Relaxed structures: P4/mmm TiAl(110) on F-43m GaP(110)

4 cells of TiAl(110) on 3 of GaP(110), with [1-10] along [1-10]; the film is strained by +0.4% and −3.2% in the plane and +1.6% along its normal. The learned potential PET-MAD placed the film on the substrate, for up to three pairs of terminations. DFT then relaxed up to 6 Å on each side of the interface, with the rest of the substrate held and the rest of the film rigid, and the same atoms of each slab alone.

The interface (24 Al, 30 Ga, 30 P and 24 Ti atoms), relaxed in r2SCAN+rVV10:
108
Lattice="3.8427 0 0 0 16.3033 0 0 0 43.2" pbc="T T F"
P 3.837 1.202 6.787
P 3.837 6.637 6.787
P 3.837 12.071 6.787
Ga 1.916 2.338 7.387
Ga 1.916 7.773 7.387
Ga 1.916 13.207 7.387
Ga 3.842 0.001 8.836
Ga 3.842 5.435 8.836
Ga 3.842 10.87 8.836
P 1.919 4.078 8.922
P 1.919 9.512 8.922
P 1.919 14.946 8.922
P 3.842 1.336 10.813
P 3.842 6.77 10.813
P 3.842 12.205 10.813
Ga 1.922 2.704 10.851
Ga 1.922 8.138 10.851
Ga 1.922 13.572 10.851
Ga 0 0 12.749
P 1.921 4.076 12.749
Ga 0 5.434 12.749
P 1.921 9.51 12.749
Ga 0 10.869 12.749
P 1.921 14.945 12.749
P 0 1.359 14.671
Ga 1.921 2.717 14.671
P 0 6.793 14.671
Ga 1.921 8.152 14.671
P 0 12.227 14.671
Ga 1.921 13.586 14.671
Ga 0 0 16.592
P 1.921 4.076 16.592
Ga 0 5.434 16.592
P 1.921 9.51 16.592
Ga 0 10.869 16.592
P 1.921 14.945 16.592
P 0 1.359 18.513
Ga 1.921 2.717 18.513
P 0 6.793 18.513
Ga 1.921 8.152 18.513
P 0 12.227 18.513
Ga 1.921 13.586 18.513
P 1.921 4.07 20.448
Ga 0 5.394 20.375
Ga 0 10.824 20.403
P 1.921 14.99 20.406
Ga 0 0.061 20.48
P 1.921 9.489 20.466
P 0 6.782 22.232
Ga 1.921 13.502 22.216
P 0 12.158 22.306
P 0 1.484 22.424
Ga 1.922 8.128 22.41
Ga 1.921 2.85 22.472
P 1.92 14.892 24.04
Ga 3.841 16.254 24.196
Ga 0 5.922 24.362
Ga 3.841 11.205 24.447
P 1.922 4.066 24.644
P 1.922 8.565 24.788
Ti 1.922 6.365 26.2
Ti 1.922 10.628 26.298
Ti 1.922 2.334 26.45
Al 0.001 8.515 26.36
Ti 1.923 14.628 26.447
Al 0.001 4.285 26.516
Al 0.001 12.644 26.581
Al 0.001 0.366 26.699
Al 1.922 4.43 28.435
Ti 0.001 6.446 28.356
Al 1.922 8.461 28.364
Ti 0.001 10.483 28.428
Al 1.922 12.536 28.448
Al 1.922 0.337 28.511
Ti 0.001 2.408 28.507
Ti 0.001 14.582 28.536
Al 0.001 8.465 30.416
Al 0.001 0.338 30.48
Ti 1.922 2.379 30.497
Al 0.001 4.435 30.45
Ti 1.922 6.458 30.459
Ti 1.922 10.501 30.469
Al 0.001 12.532 30.458
Ti 1.922 14.587 30.496
Al 1.922 0.329 32.475
Ti 0.001 2.368 32.472
Al 1.922 4.405 32.475
Ti 0.001 6.444 32.472
Al 1.922 8.481 32.475
Ti 0.001 10.52 32.472
Al 1.922 12.557 32.475
Ti 0.001 14.595 32.472
Al 0.001 0.329 34.502
Ti 1.924 2.366 34.478
Al 0.001 4.404 34.502
Ti 1.924 6.442 34.478
Al 0.001 8.48 34.502
Ti 1.924 10.518 34.478
Al 0.001 12.556 34.502
Ti 1.924 14.594 34.478
Al 1.92 0.328 36.463
Ti 3.841 2.368 36.477
Al 1.92 4.404 36.463
Ti 3.841 6.444 36.477
Al 1.92 8.479 36.463
Ti 3.841 10.52 36.477
Al 1.92 12.555 36.463
Ti 3.841 14.595 36.477

The strained slab of P4/mmm TiAl(110) alone (24 Al and 24 Ti atoms), relaxed in r2SCAN+rVV10:
48
Lattice="3.8427 0 0 0 16.3033 0 0 0 23.04" pbc="T T F"
Al 0.001 0.357 6.504
Ti 1.922 2.395 6.531
Al 0.001 4.433 6.503
Ti 1.922 6.471 6.531
Al 0.001 8.509 6.503
Ti 1.922 10.547 6.531
Al 0.001 12.585 6.504
Ti 1.922 14.623 6.531
Al 1.923 0.357 8.463
Ti 0.002 2.395 8.52
Al 1.923 4.433 8.463
Ti 0.002 6.471 8.52
Al 1.923 8.509 8.463
Ti 0.002 10.547 8.52
Al 1.923 12.585 8.463
Ti 0.002 14.623 8.52
Al 0.003 0.357 10.505
Ti 1.924 2.395 10.515
Al 0.003 4.433 10.505
Ti 1.924 6.471 10.515
Al 0.003 8.509 10.505
Ti 1.924 10.547 10.515
Al 0.003 12.585 10.505
Ti 1.924 14.623 10.515
Al 1.925 0.357 12.514
Ti 0.004 2.396 12.511
Al 1.925 4.433 12.514
Ti 0.004 6.472 12.511
Al 1.925 8.509 12.514
Ti 0.004 10.547 12.511
Al 1.925 12.585 12.514
Ti 0.004 14.623 12.511
Al 0.004 0.357 14.54
Ti 1.926 2.394 14.517
Al 0.004 4.432 14.54
Ti 1.926 6.47 14.517
Al 0.004 8.508 14.54
Ti 1.926 10.546 14.517
Al 0.004 12.584 14.54
Ti 1.926 14.622 14.517
Al 1.923 0.356 16.501
Ti 0.001 2.396 16.515
Al 1.923 4.432 16.501
Ti 0.001 6.472 16.515
Al 1.923 8.507 16.501
Ti 0.001 10.547 16.515
Al 1.923 12.583 16.501
Ti 0.001 14.623 16.515
